Relaxed structures from a DFT study of the intrinsic stacking fault on (111) in a random zinc-blende Cd0.75Mg0.25Te alloy

They can include metastable forms and reference structures, such as a clean host or a free molecule. Learned potentials proposed many of the starting structures, and made any amorphous part.

The alloy (54 Cd, 18 Mg and 72 Te atoms), relaxed in r2SCAN:
144
Lattice="13.8613 -8.0028 0 0 16.0056 0 0 -2.6676 22.65" pbc="T T T"
Cd 11.554 -6.652 0.463
Cd 4.633 -2.686 0.47
Mg 9.246 -2.662 0.467
Mg 13.855 -2.661 0.481
Cd 2.309 1.336 0.465
Cd 6.954 1.313 0.461
Mg 11.541 1.319 0.481
Cd 4.609 5.333 0.474
Cd 9.245 5.328 0.479
Cd 2.293 9.344 0.48
Cd 6.934 9.355 0.474
Cd 0.001 13.326 0.471
Te 11.551 -6.667 3.301
Te 4.633 -2.705 3.31
Te 9.28 -2.649 3.269
Te 13.833 -2.64 3.283
Te 2.31 1.33 3.302
Te 6.943 1.327 3.299
Te 11.584 1.313 3.285
Te 4.614 5.343 3.311
Te 9.237 5.332 3.316
Te 2.307 9.38 3.323
Te 6.902 9.362 3.314
Te 0.002 13.303 3.311
Cd 9.236 -5.319 4.241
Cd 2.318 -1.346 4.239
Cd 6.946 -1.349 4.242
Mg 11.551 -1.325 4.239
Cd 0.002 2.686 4.24
Cd 4.628 2.665 4.247
Mg 13.852 2.657 4.233
Cd 2.294 6.688 4.241
Cd 11.561 6.666 4.249
Cd 9.266 2.653 4.251
Cd 6.929 6.683 4.263
Mg 4.612 10.668 4.252
Te 11.521 -1.318 7.039
Te -0.001 10.674 7.033
Te 9.235 -5.367 7.082
Te 2.32 -1.336 7.079
Te 6.968 -1.329 7.083
Te 9.249 2.634 7.091
Te 0 2.671 7.077
Te 4.632 2.664 7.084
Te 2.333 6.688 7.083
Te 6.93 6.699 7.107
Te 11.522 6.684 7.088
Te 4.616 10.635 7.053
Cd 13.859 -8.009 8.024
Cd 6.92 -4.01 8.012
Cd 11.541 -3.99 8.004
Cd 4.638 -0.01 8.037
Mg 9.252 -0.007 8.022
Cd 13.85 0 8.001
Cd 2.315 4.008 8.017
Cd 6.946 4.011 8.024
Cd 11.557 4.003 8.02
Mg 4.622 8.004 8.011
Mg 9.236 8 8.014
Cd 2.313 11.992 8.021
Te 11.541 -3.999 10.842
Te 9.214 0.024 10.82
Te 13.856 0.01 10.84
Te 4.614 8.005 10.809
Te 9.239 8.004 10.814
Te 6.89 -3.983 10.852
Te 0.003 -0.038 10.863
Te 4.654 -0.022 10.88
Te 2.312 3.992 10.854
Te 6.939 3.97 10.867
Te 11.59 4.023 10.859
Te 2.308 12.044 10.864
Cd 11.551 -6.674 11.796
Mg 4.61 -2.668 11.802
Cd 9.224 -2.654 11.777
Cd 13.858 -2.664 11.792
Cd 2.319 1.317 11.798
Mg 6.933 1.327 11.793
Cd 11.537 1.339 11.796
Cd 4.629 5.341 11.791
Cd 9.248 5.339 11.795
Cd 6.927 9.338 11.781
Cd 2.313 9.352 11.788
Mg 0.01 13.333 11.819
Te 11.579 -6.683 14.639
Te 4.59 -2.691 14.609
Te 9.236 -2.666 14.619
Te 13.856 -2.656 14.632
Te 2.278 1.316 14.642
Te 6.924 1.328 14.595
Te 11.546 1.366 14.64
Te 4.619 5.345 14.633
Te 9.274 5.322 14.638
Te 6.937 9.333 14.621
Te 2.31 9.373 14.632
Te 0.003 13.336 14.628
Mg 13.857 -8.025 15.56
Cd 6.921 -3.998 15.584
Cd 11.548 -4.004 15.583
Cd 4.615 -0.012 15.564
Cd 9.237 0.005 15.582
Cd 2.306 3.998 15.576
Cd 6.937 3.998 15.566
Mg 11.57 4.01 15.559
Cd -0.001 8.019 15.584
Cd 4.615 8.017 15.592
Cd 9.25 8 15.583
Mg 2.298 12.017 15.563
Te 13.848 -8.007 18.368
Te 6.96 -4.018 18.429
Te 11.522 -3.982 18.424
Te 4.614 -0.011 18.406
Te 9.241 -0.036 18.423
Te 2.303 4.006 18.417
Te 6.925 4.001 18.406
Te 11.548 3.993 18.366
Te 0.029 8.017 18.427
Te 4.623 8.043 18.437
Te 9.214 8.021 18.425
Te 2.309 11.972 18.368
Cd 4.617 -2.69 19.338
Cd 6.931 1.327 19.349
Cd 9.248 5.336 19.344
Mg 2.315 9.345 19.337
Mg 6.926 9.342 19.348
Cd 0.003 13.329 19.332
Cd 11.551 -6.666 19.361
Mg 9.232 -2.672 19.361
Cd 13.85 -2.663 19.373
Cd 2.295 1.325 19.352
Cd 11.55 1.331 19.355
Cd 4.617 5.353 19.352
Te 2.315 9.337 22.138
Te 11.556 -6.631 22.203
Te 4.623 -2.675 22.177
Te 9.279 -2.691 22.165
Te 13.829 -2.682 22.216
Te 6.926 1.327 22.184
Te 11.549 1.291 22.195
Te 2.271 1.351 22.191
Te 4.616 5.344 22.189
Te 9.243 5.333 22.181
Te 13.858 5.328 22.168
Te 6.973 9.359 22.152

The alloy (54 Cd, 18 Mg and 72 Te atoms), relaxed in r2SCAN:
144
Lattice="13.8613 -8.0028 0 0 16.0056 0 2.3102 1.3338 22.6499" pbc="T T T"
Mg 9.245 -2.661 0.465
Mg 13.855 -2.658 0.481
Cd 2.308 1.337 0.465
Cd 6.955 1.315 0.46
Mg 11.542 1.32 0.482
Cd 4.612 5.335 0.472
Cd 9.246 5.328 0.479
Cd 13.863 5.325 0.472
Cd 2.293 9.345 0.482
Cd 6.934 9.357 0.475
Cd 11.556 9.354 0.463
Cd 4.633 13.319 0.47
Te 9.278 -2.651 3.268
Te 13.832 -2.641 3.283
Te 2.308 1.328 3.302
Te 6.942 1.325 3.298
Te 11.584 1.311 3.286
Te 4.615 5.342 3.31
Te 9.237 5.331 3.317
Te 13.862 5.298 3.311
Te 11.55 9.337 3.301
Te 2.306 9.378 3.325
Te 6.901 9.36 3.315
Te 4.631 13.298 3.31
Cd 13.861 -5.317 4.239
Cd 6.944 -1.351 4.241
Mg 11.549 -1.326 4.238
Cd 4.627 2.664 4.244
Mg 13.851 2.656 4.234
Cd 2.294 6.685 4.242
Cd 9.235 10.685 4.242
Cd 2.317 14.658 4.24
Cd 9.265 2.651 4.25
Cd 6.929 6.681 4.265
Cd 11.561 6.665 4.251
Mg 4.611 10.665 4.254
Te 11.52 -1.316 7.039
Te 13.862 2.671 7.034
Te 13.861 -5.329 7.075
Te 6.966 -1.328 7.081
Te 9.248 2.635 7.09
Te 4.632 2.666 7.08
Te 2.336 6.687 7.083
Te 6.933 6.699 7.109
Te 11.526 6.687 7.091
Te 4.619 10.634 7.054
Te 9.238 10.641 7.082
Te 2.321 14.671 7.079
Cd 11.542 -3.987 8.007
Cd 4.638 -0.006 8.035
Mg 9.249 -0.006 8.02
Cd 13.852 -0.002 7.998
Cd 2.316 4.007 8.017
Cd 6.945 4.01 8.025
Cd 11.557 4.004 8.017
Mg 4.625 8.003 8.014
Mg 9.237 8.003 8.015
Cd 13.863 8.002 8.026
Cd 2.316 11.992 8.021
Cd 6.922 11.996 8.012
Te 11.542 -3.998 10.846
Te 9.207 0.021 10.817
Te 13.856 0.001 10.836
Te 4.615 7.999 10.813
Te 9.239 8.005 10.815
Te 4.653 -0.019 10.878
Te 2.31 3.986 10.854
Te 6.935 3.963 10.867
Te 11.587 4.021 10.856
Te 13.87 7.97 10.866
Te 2.311 12.04 10.864
Te 6.891 12.022 10.853
Cd 9.224 -2.654 11.781
Cd 13.859 -2.668 11.802
Cd 2.322 1.315 11.819
Mg 6.932 1.324 11.806
Cd 11.534 1.335 11.778
Cd 4.626 5.335 11.795
Cd 9.245 5.336 11.786
Mg 13.871 5.329 11.803
Cd 2.311 9.349 11.782
Cd 6.926 9.339 11.785
Cd 11.553 9.331 11.795
Mg 4.61 13.34 11.796
Te 9.245 -2.667 14.624
Te 13.889 -2.681 14.644
Te 6.903 1.311 14.61
Te 11.544 1.332 14.62
Te 4.588 5.321 14.637
Te 9.234 5.332 14.628
Te 13.861 5.367 14.607
Te 2.306 9.349 14.625
Te 6.927 9.344 14.627
Te 11.583 9.323 14.638
Te 4.618 13.374 14.6
Te 2.313 1.33 14.671
Cd 11.559 -4.003 15.582
Mg 4.616 0.001 15.563
Cd 9.23 0.005 15.591
Cd 13.859 -0.001 15.583
Mg 2.308 3.987 15.566
Cd 6.917 3.989 15.568
Cd 11.56 4.006 15.575
Cd 4.615 8.001 15.577
Cd 9.245 8.009 15.571
Mg 13.873 8 15.56
Cd 2.311 12.023 15.576
Cd 6.919 12.019 15.582
Te 11.524 -3.982 18.425
Te 4.622 -0.034 18.369
Te 9.271 -0.015 18.434
Te 13.834 0.021 18.424
Te 2.298 4 18.373
Te 6.922 3.991 18.41
Te 11.555 3.966 18.418
Te 4.613 8.009 18.417
Te 9.234 8.006 18.41
Te 13.856 7.994 18.368
Te 2.339 12.021 18.419
Te 6.931 12.046 18.428
Mg 9.234 -2.663 19.346
Cd 2.313 1.324 19.328
Cd 6.927 1.312 19.341
Cd 9.244 5.329 19.345
Cd 11.557 9.339 19.347
Mg 4.625 13.346 19.335
Cd 13.86 -2.663 19.362
Mg 11.544 1.332 19.36
Cd 4.606 5.33 19.357
Cd 13.861 5.333 19.355
Cd 2.299 9.345 19.371
Cd 6.925 9.358 19.352
Te 4.625 13.339 22.136
Te 9.283 -2.646 22.15
Te 13.866 -2.628 22.204
Te 2.307 1.327 22.165
Te 6.933 1.327 22.18
Te 11.59 1.312 22.165
Te 9.238 5.33 22.181
Te 13.861 5.293 22.195
Te 4.583 5.355 22.195
Te 2.279 9.325 22.214
Te 6.926 9.348 22.189
Te 11.554 9.335 22.183

The alloy (54 Cd, 18 Mg and 72 Te atoms), relaxed in r2SCAN:
144
Lattice="13.8613 -8.0028 0 0 16.0056 0 -2.3102 1.3338 22.6495" pbc="T T T"
Cd 11.555 -6.651 0.464
Mg 9.244 -2.661 0.466
Cd 2.31 1.336 0.465
Cd 6.953 1.315 0.46
Mg 11.541 1.321 0.482
Mg -0.008 5.344 0.481
Cd 4.611 5.335 0.473
Cd 9.246 5.329 0.478
Cd 2.292 9.344 0.483
Cd 6.933 9.357 0.475
Cd 0.001 13.327 0.471
Cd 4.633 13.32 0.471
Te 11.552 -6.669 3.301
Te 9.281 -2.65 3.268
Te 2.311 1.328 3.302
Te 6.943 1.325 3.299
Te 11.586 1.311 3.286
Te 4.616 5.342 3.311
Te 9.238 5.33 3.316
Te -0.027 5.362 3.284
Te 2.308 9.378 3.326
Te 6.903 9.36 3.314
Te 0.003 13.3 3.311
Te 4.633 13.299 3.31
Cd 9.237 -5.321 4.24
Cd 6.946 -1.352 4.242
Mg 11.551 -1.327 4.239
Cd 0.003 2.686 4.239
Cd 4.628 2.664 4.246
Cd 9.267 2.65 4.25
Cd 2.296 6.686 4.243
Cd 11.562 6.665 4.249
Mg -0.009 10.658 4.235
Cd 2.318 14.658 4.24
Cd 6.931 6.682 4.264
Mg 4.613 10.666 4.254
Te 11.52 -1.318 7.04
Te -0.004 10.674 7.035
Te 2.315 -1.334 7.079
Te 6.965 -1.329 7.083
Te 9.246 2.632 7.09
Te -0.001 2.675 7.075
Te 4.629 2.667 7.082
Te 2.334 6.689 7.085
Te 6.931 6.702 7.108
Te 11.522 6.685 7.088
Te 4.618 10.636 7.055
Te 9.235 10.64 7.08
Cd 11.539 -3.99 8.006
Cd 4.635 -0.007 8.031
Mg 9.249 -0.009 8.021
Cd 2.313 4.01 8.02
Cd 6.946 4.012 8.021
Cd 11.552 4.004 8.019
Cd -0.012 8.002 8.001
Mg 4.624 8.006 8.015
Mg 9.237 8.002 8.015
Cd 2.312 11.992 8.019
Cd 6.922 11.996 8.016
Cd -0.005 16.006 8.025
Te 11.54 -4.003 10.845
Te 9.212 0.016 10.819
Te -0.005 8.006 10.84
Te 4.618 8.003 10.814
Te 9.242 8.005 10.814
Te 4.654 -0.02 10.874
Te 2.31 3.989 10.857
Te 6.941 3.968 10.863
Te 11.585 4.022 10.859
Te 2.31 12.04 10.861
Te 6.895 12.019 10.858
Te 0.001 15.974 10.864
Cd 9.226 -2.656 11.793
Cd 2.322 1.314 11.804
Mg 6.933 1.326 11.788
Cd 11.535 1.337 11.785
Cd -0.004 5.335 11.799
Cd 4.63 5.335 11.788
Cd 9.247 5.338 11.797
Cd 6.93 9.337 11.791
Cd 11.552 9.33 11.812
Cd 2.312 9.351 11.785
Mg 0.01 13.333 11.799
Mg 4.61 13.339 11.789
Te 4.625 -2.67 14.593
Te 9.267 -2.679 14.637
Te 2.284 1.31 14.65
Te 6.928 1.332 14.589
Te 11.543 1.344 14.627
Te -0.034 5.32 14.64
Te 4.616 5.332 14.629
Te 9.241 5.369 14.641
Te 2.307 9.346 14.629
Te 6.962 9.322 14.633
Te 0.002 13.372 14.601
Te 11.551 -6.669 14.662
Cd 6.934 -4.002 15.575
Mg 11.545 -4.015 15.564
Cd 4.625 -0.004 15.584
Cd 9.232 0 15.583
Cd 2.298 3.996 15.572
Cd 6.935 3.995 15.578
Cd 11.557 4.017 15.577
Cd -0.007 8.002 15.575
Cd 4.626 8.01 15.571
Mg 9.252 8.01 15.564
Cd 2.307 12.022 15.583
Mg -0.014 16.003 15.564
Te 6.903 -3.982 18.418
Te 11.537 -4.003 18.372
Te 4.655 -0.018 18.428
Te 9.212 0.021 18.423
Te 2.302 3.993 18.414
Te 6.933 3.963 18.42
Te 11.582 4.017 18.421
Te -0.007 8.009 18.416
Te 4.614 8.006 18.411
Te 9.235 7.995 18.371
Te 2.313 12.047 18.427
Te -0.001 15.972 18.37
Mg 4.616 -2.663 19.346
Cd 2.31 1.309 19.335
Cd 4.624 5.329 19.347
Cd 6.936 9.341 19.346
Cd 11.554 9.328 19.331
Mg 0.006 13.346 19.336
Cd 9.237 -2.663 19.36
Mg 6.924 1.33 19.363
Cd 11.54 1.341 19.371
Cd -0.016 5.33 19.357
Cd 9.241 5.331 19.352
Cd 2.305 9.359 19.351
Te 4.662 -2.645 22.149
Te 0.005 13.339 22.137
Te 9.244 -2.628 22.202
Te 2.313 1.326 22.175
Te 6.968 1.312 22.166
Te 11.519 1.321 22.214
Te 4.617 5.33 22.183
Te 9.239 5.293 22.193
Te -0.04 5.355 22.195
Te 2.304 9.348 22.188
Te 6.933 9.336 22.183
Te 11.548 9.33 22.167

The alloy (54 Cd, 18 Mg and 72 Te atoms), relaxed in r2SCAN:
144
Lattice="13.8613 -8.0028 0 0 16.0056 0 2.3102 1.3338 22.65" pbc="T T T"
Mg 9.24 -2.66 0.459
Mg 13.854 -2.66 0.471
Cd 2.309 1.335 0.468
Cd 6.957 1.318 0.462
Mg 11.545 1.322 0.472
Cd 4.617 5.334 0.476
Cd 9.249 5.331 0.477
Cd 13.861 5.325 0.478
Cd 2.294 9.344 0.483
Cd 6.93 9.356 0.474
Cd 11.55 9.351 0.467
Cd 4.63 13.322 0.473
Te 9.278 -2.649 3.263
Te 13.833 -2.641 3.276
Te 2.311 1.329 3.305
Te 6.945 1.327 3.3
Te 11.587 1.312 3.278
Te 4.618 5.342 3.312
Te 9.24 5.332 3.314
Te 13.864 5.298 3.316
Te 11.55 9.338 3.304
Te 2.308 9.378 3.325
Te 6.902 9.361 3.313
Te 4.632 13.3 3.312
Cd 13.863 -5.315 4.238
Cd 6.946 -1.35 4.24
Mg 11.551 -1.326 4.232
Cd 4.629 2.664 4.248
Cd 9.27 2.652 4.248
Mg 13.851 2.654 4.234
Cd 2.294 6.683 4.239
Cd 9.235 10.689 4.241
Cd 2.318 14.659 4.243
Cd 6.933 6.682 4.263
Cd 11.561 6.666 4.252
Mg 4.612 10.666 4.253
Te 11.519 -1.32 7.033
Te 13.859 2.668 7.034
Te 13.86 -5.33 7.075
Te 6.963 -1.329 7.081
Te 9.249 2.634 7.087
Te 4.631 2.665 7.084
Te 2.334 6.684 7.08
Te 6.932 6.699 7.107
Te 11.522 6.685 7.091
Te 4.615 10.634 7.053
Te 9.233 10.64 7.082
Te 2.318 14.67 7.082
Cd 11.539 -3.99 8.005
Cd 4.636 -0.008 8.038
Mg 9.249 -0.009 8.014
Cd 13.85 -0.006 7.996
Cd 2.313 4.006 8.02
Cd 6.948 4.01 8.023
Cd 11.556 4.003 8.02
Mg 4.623 8.003 8.008
Mg 9.236 8.002 8.017
Cd 13.858 8.001 8.026
Cd 2.312 11.991 8.021
Cd 6.918 11.996 8.013
Te 11.541 -4.001 10.844
Te 9.211 0.02 10.811
Te 13.858 -0.002 10.834
Te 4.618 8.002 10.806
Te 9.241 8.005 10.817
Te 4.654 -0.017 10.881
Te 2.311 3.987 10.858
Te 6.944 3.968 10.865
Te 11.59 4.021 10.859
Te 13.866 7.968 10.865
Te 2.31 12.04 10.863
Te 6.89 12.023 10.854
Cd 9.226 -2.654 11.774
Cd 13.857 -2.669 11.797
Cd 2.319 1.314 11.808
Mg 6.935 1.326 11.79
Cd 11.537 1.334 11.772
Cd 4.631 5.336 11.78
Cd 9.25 5.337 11.793
Mg 13.873 5.329 11.805
Cd 2.313 9.348 11.774
Cd 6.927 9.339 11.78
Cd 11.553 9.33 11.8
Mg 4.609 13.34 11.791
Te 9.233 -2.664 14.612
Te 13.852 -2.704 14.636
Te 6.932 1.333 14.59
Te 11.551 1.331 14.609
Te 4.621 5.335 14.616
Te 9.277 5.355 14.634
Te 13.863 5.372 14.609
Te 2.304 9.339 14.612
Te 6.927 9.344 14.617
Te 11.579 9.319 14.643
Te 4.579 13.362 14.592
Te 2.276 1.31 14.653
Mg 13.858 -5.342 15.566
Cd 6.911 -1.336 15.57
Cd 11.55 -1.335 15.58
Cd 4.611 2.656 15.556
Cd 9.237 2.671 15.569
Cd 13.857 2.689 15.559
Cd 2.299 6.666 15.563
Cd 6.937 6.668 15.565
Mg 11.568 6.67 15.56
Cd 4.613 10.689 15.567
Cd 9.252 10.667 15.564
Mg 2.3 14.666 15.569
Te 13.862 -5.326 18.371
Te 6.927 -1.373 18.415
Te 11.519 -1.315 18.425
Te 9.269 2.645 18.411
Te 4.628 2.664 18.399
Te 13.829 2.652 18.403
Te 2.302 6.676 18.404
Te 6.93 6.675 18.406
Te 11.559 6.671 18.363
Te 4.609 10.705 18.41
Te 9.241 10.708 18.408
Te 2.332 14.648 18.372
Mg 9.239 -2.659 19.341
Cd 2.305 1.321 19.332
Cd 6.939 1.315 19.34
Cd 9.25 5.332 19.338
Cd 13.865 5.334 19.347
Cd 11.551 9.338 19.338
Cd 6.927 9.353 19.344
Mg 4.615 13.347 19.336
Cd 13.847 -2.662 19.362
Mg 11.554 1.327 19.355
Cd 4.616 5.336 19.358
Cd 2.303 9.349 19.363
Te 9.277 -2.646 22.149
Te 4.623 13.339 22.141
Te 13.861 -2.631 22.206
Te 2.304 1.327 22.173
Te 6.936 1.329 22.183
Te 11.59 1.314 22.163
Te 9.242 5.331 22.178
Te 13.862 5.296 22.189
Te 4.588 5.354 22.199
Te 2.282 9.325 22.209
Te 6.924 9.345 22.186
Te 11.55 9.336 22.178

The alloy (54 Cd, 18 Mg and 72 Te atoms), relaxed in r2SCAN:
144
Lattice="13.8613 -8.0028 0 0 16.0056 0 -2.3102 1.3338 22.6501" pbc="T T T"
Cd 11.551 -6.651 0.466
Mg 9.239 -2.661 0.461
Cd 2.312 1.333 0.468
Cd 6.953 1.315 0.46
Mg 11.545 1.32 0.473
Mg -0.007 5.342 0.471
Cd 4.614 5.334 0.476
Cd 9.248 5.329 0.477
Cd 2.295 9.344 0.482
Cd 6.927 9.358 0.477
Cd 0.003 13.328 0.479
Cd 4.63 13.322 0.471
Te 11.55 -6.667 3.303
Te 9.277 -2.65 3.265
Te 2.311 1.329 3.304
Te 6.943 1.326 3.298
Te 11.585 1.311 3.279
Te 4.616 5.343 3.312
Te 9.238 5.331 3.314
Te -0.028 5.361 3.275
Te 2.307 9.378 3.324
Te 6.9 9.362 3.315
Te 0.002 13.3 3.317
Te 4.631 13.301 3.31
Cd 9.235 -5.318 4.241
Cd 6.946 -1.351 4.241
Mg 11.551 -1.327 4.233
Cd 0.001 2.688 4.239
Cd 4.629 2.665 4.247
Cd 9.268 2.651 4.247
Cd 2.293 6.684 4.24
Mg -0.011 10.656 4.234
Cd 2.318 14.659 4.243
Cd 6.931 6.683 4.263
Cd 11.561 6.666 4.251
Mg 4.61 10.667 4.254
Te 11.522 -1.32 7.034
Te 0 10.671 7.034
Te 2.319 -1.336 7.081
Te 6.966 -1.329 7.081
Te 9.251 2.633 7.087
Te 0 2.673 7.076
Te 4.634 2.665 7.083
Te 2.335 6.684 7.082
Te 6.934 6.7 7.107
Te 11.524 6.685 7.09
Te 4.617 10.634 7.054
Te 9.236 10.64 7.082
Cd 11.54 -3.99 8.008
Cd 4.638 -0.008 8.035
Mg 9.252 -0.009 8.015
Cd 2.317 4.006 8.02
Cd 6.95 4.012 8.021
Cd 11.557 4.002 8.018
Cd -0.01 7.997 7.999
Mg 4.624 8.003 8.01
Mg 9.238 8.002 8.016
Cd 2.313 11.99 8.022
Cd 6.92 11.996 8.013
Cd -0.001 16.004 8.026
Te 11.537 -4.001 10.847
Te 9.212 0.02 10.812
Te -0.007 8.002 10.837
Te 4.613 8 10.808
Te 9.239 8.006 10.816
Te 4.651 -0.018 10.878
Te 2.311 3.986 10.857
Te 6.943 3.971 10.863
Te 11.588 4.022 10.857
Te 2.308 12.039 10.864
Te 6.887 12.022 10.854
Te 0.004 15.973 10.865
Cd 9.22 -2.654 11.778
Cd 2.319 1.313 11.812
Mg 6.933 1.327 11.778
Cd 11.536 1.338 11.777
Cd -0.004 5.332 11.793
Cd 4.629 5.335 11.784
Cd 9.25 5.339 11.792
Cd 2.31 9.348 11.779
Cd 6.924 9.338 11.777
Cd 11.552 9.329 11.801
Mg 0.01 13.334 11.803
Mg 4.607 13.341 11.791
Te 9.227 -2.662 14.617
Te 4.58 -2.641 14.592
Te 6.93 1.335 14.575
Te 11.551 1.337 14.615
Te -0.005 5.296 14.631
Te 4.623 5.331 14.622
Te 9.28 5.356 14.632
Te 2.304 9.341 14.618
Te 6.927 9.342 14.613
Te 11.58 9.317 14.644
Te 0.003 13.38 14.605
Te 2.281 1.309 14.657
Cd 9.252 -5.339 15.559
Cd 6.909 -1.328 15.57
Cd 11.551 -1.335 15.563
Mg -0.001 2.658 15.563
Cd 4.616 2.653 15.564
Cd 9.233 2.672 15.565
Cd 2.301 6.666 15.564
Cd 6.941 6.667 15.563
Mg 11.568 6.67 15.568
Cd -0.005 10.698 15.563
Cd 4.617 10.692 15.564
Mg 2.302 14.665 15.576
Te 9.244 -5.327 18.403
Te 6.894 -1.316 18.415
Te 11.545 -1.328 18.404
Te 4.651 2.642 18.409
Te 9.208 2.648 18.407
Te 0.008 2.665 18.368
Te 11.578 6.646 18.373
Te 2.308 6.676 18.406
Te 6.937 6.671 18.404
Te -0.013 10.707 18.409
Te 4.619 10.712 18.407
Te 2.31 14.63 18.382
Mg 4.613 -2.655 19.34
Cd 2.315 1.312 19.328
Cd 4.62 5.325 19.342
Cd 6.924 9.345 19.346
Cd 11.56 9.323 19.335
Cd 2.304 9.355 19.341
Mg 0.005 13.35 19.333
Cd 9.222 -2.653 19.358
Mg 6.933 1.324 19.358
Cd 11.545 1.344 19.363
Cd -0.004 5.328 19.357
Cd 9.254 5.331 19.351
Te 4.656 -2.645 22.148
Te 0.004 13.339 22.138
Te 9.239 -2.628 22.204
Te 2.314 1.326 22.172
Te 6.969 1.312 22.165
Te 11.524 1.321 22.209
Te 4.618 5.329 22.182
Te 9.244 5.295 22.194
Te -0.034 5.351 22.197
Te 2.304 9.345 22.184
Te 6.927 9.338 22.187
Te 11.547 9.33 22.176

The alloy (54 Cd, 18 Mg and 72 Te atoms), relaxed in r2SCAN:
144
Lattice="13.8613 -8.0028 0 0 16.0056 0 0 -2.6676 22.6498" pbc="T T T"
Cd 11.551 -6.65 0.468
Cd 4.63 -2.681 0.472
Mg 9.241 -2.661 0.457
Mg 13.855 -2.663 0.47
Cd 2.31 1.338 0.469
Cd 6.955 1.317 0.463
Mg 11.544 1.32 0.473
Cd 4.612 5.332 0.475
Cd 9.247 5.33 0.477
Cd 2.294 9.343 0.482
Cd 6.929 9.356 0.476
Cd 0.001 13.33 0.477
Te 11.549 -6.667 3.305
Te 4.631 -2.705 3.311
Te 9.278 -2.65 3.262
Te 13.833 -2.643 3.275
Te 2.311 1.33 3.305
Te 6.944 1.326 3.3
Te 11.586 1.31 3.279
Te 4.615 5.341 3.311
Te 9.239 5.331 3.314
Te 2.306 9.377 3.325
Te 6.9 9.361 3.315
Te 0.003 13.301 3.316
Cd 9.234 -5.317 4.241
Cd 6.947 -1.351 4.24
Cd 2.318 -1.346 4.243
Mg 11.55 -1.328 4.232
Cd 0.002 2.687 4.24
Cd 4.63 2.663 4.249
Cd 9.27 2.651 4.248
Mg 13.85 2.654 4.234
Cd 2.293 6.683 4.238
Cd 6.93 6.681 4.262
Cd 11.561 6.666 4.251
Mg 4.61 10.667 4.252
Te 11.52 -1.318 7.033
Te -0.001 10.673 7.035
Te 9.234 -5.363 7.081
Te 2.319 -1.333 7.082
Te 6.965 -1.327 7.081
Te 9.25 2.635 7.089
Te 0.001 2.674 7.076
Te 4.633 2.666 7.085
Te 2.334 6.686 7.08
Te 6.933 6.7 7.106
Te 11.523 6.686 7.09
Te 4.615 10.636 7.052
Cd 13.859 -8.004 8.027
Cd 6.918 -4.008 8.011
Cd 11.54 -3.989 8.004
Cd 4.638 -0.008 8.038
Mg 9.251 -0.007 8.016
Cd 13.85 -0.004 7.996
Cd 2.316 4.009 8.02
Cd 6.949 4.012 8.024
Cd 11.556 4.004 8.021
Mg 4.623 8.004 8.006
Mg 9.237 8.004 8.013
Cd 2.312 11.993 8.023
Te 11.543 -4.003 10.843
Te 9.212 0.018 10.814
Te 13.856 -0.003 10.834
Te 4.617 7.999 10.804
Te 9.241 8.004 10.813
Te 6.888 -3.985 10.852
Te 0.002 -0.037 10.866
Te 4.653 -0.023 10.882
Te 2.313 3.986 10.857
Te 6.943 3.968 10.866
Te 11.588 4.019 10.861
Te 2.309 12.039 10.865
Cd 11.551 -6.676 11.801
Mg 4.609 -2.67 11.798
Cd 9.225 -2.658 11.771
Cd 2.318 1.312 11.804
Mg 6.933 1.324 11.785
Cd 11.538 1.332 11.779
Cd -0.001 5.332 11.795
Cd 4.63 5.337 11.786
Cd 9.249 5.338 11.792
Cd 2.313 9.345 11.772
Cd 6.928 9.337 11.774
Mg 0.009 13.33 11.807
Te 11.577 -6.684 14.644
Te 9.234 -2.668 14.608
Te 13.858 -2.704 14.634
Te 4.582 -2.65 14.602
Te 2.276 1.311 14.648
Te 6.929 1.334 14.584
Te 11.553 1.331 14.617
Te 4.622 5.339 14.624
Te 9.276 5.361 14.632
Te 2.307 9.337 14.609
Te 6.931 9.344 14.61
Te 0 13.376 14.61
Cd 9.252 -5.339 15.572
Mg 13.858 -5.343 15.562
Mg 2.301 -1.338 15.562
Cd 6.916 -1.335 15.565
Cd 11.552 -1.34 15.571
Cd 4.609 2.656 15.555
Cd 9.235 2.674 15.558
Cd 2.299 6.667 15.575
Cd 6.939 6.672 15.572
Mg 11.566 6.674 15.564
Cd -0.001 10.693 15.56
Cd 4.618 10.683 15.571
Te 9.211 -5.317 18.42
Te 13.854 -5.328 18.366
Te 6.956 -1.357 18.407
Te 11.52 -1.354 18.413
Te 2.316 -1.336 18.365
Te 4.619 2.673 18.398
Te 9.243 2.672 18.399
Te 2.297 6.701 18.418
Te 6.929 6.708 18.414
Te 11.554 6.68 18.368
Te 4.622 10.636 18.416
Te 0.022 10.654 18.405
Cd 4.62 -2.68 19.336
Cd 2.3 1.333 19.345
Cd 6.929 1.325 19.341
Cd 4.616 5.348 19.345
Cd 9.242 5.348 19.344
Mg 2.313 9.345 19.336
Mg 6.932 9.348 19.343
Cd 0 13.338 19.336
Cd 11.544 -6.659 19.353
Mg 9.24 -2.676 19.354
Cd 13.856 -2.667 19.366
Cd 11.554 1.327 19.351
Te 2.313 9.337 22.142
Te 11.552 -6.631 22.198
Te 4.624 -2.67 22.179
Te 9.277 -2.688 22.163
Te 13.833 -2.683 22.21
Te 6.928 1.329 22.181
Te 11.552 1.293 22.196
Te 2.275 1.351 22.187
Te 4.614 5.342 22.187
Te 9.241 5.337 22.184
Te 13.856 5.332 22.176
Te 6.967 9.359 22.151
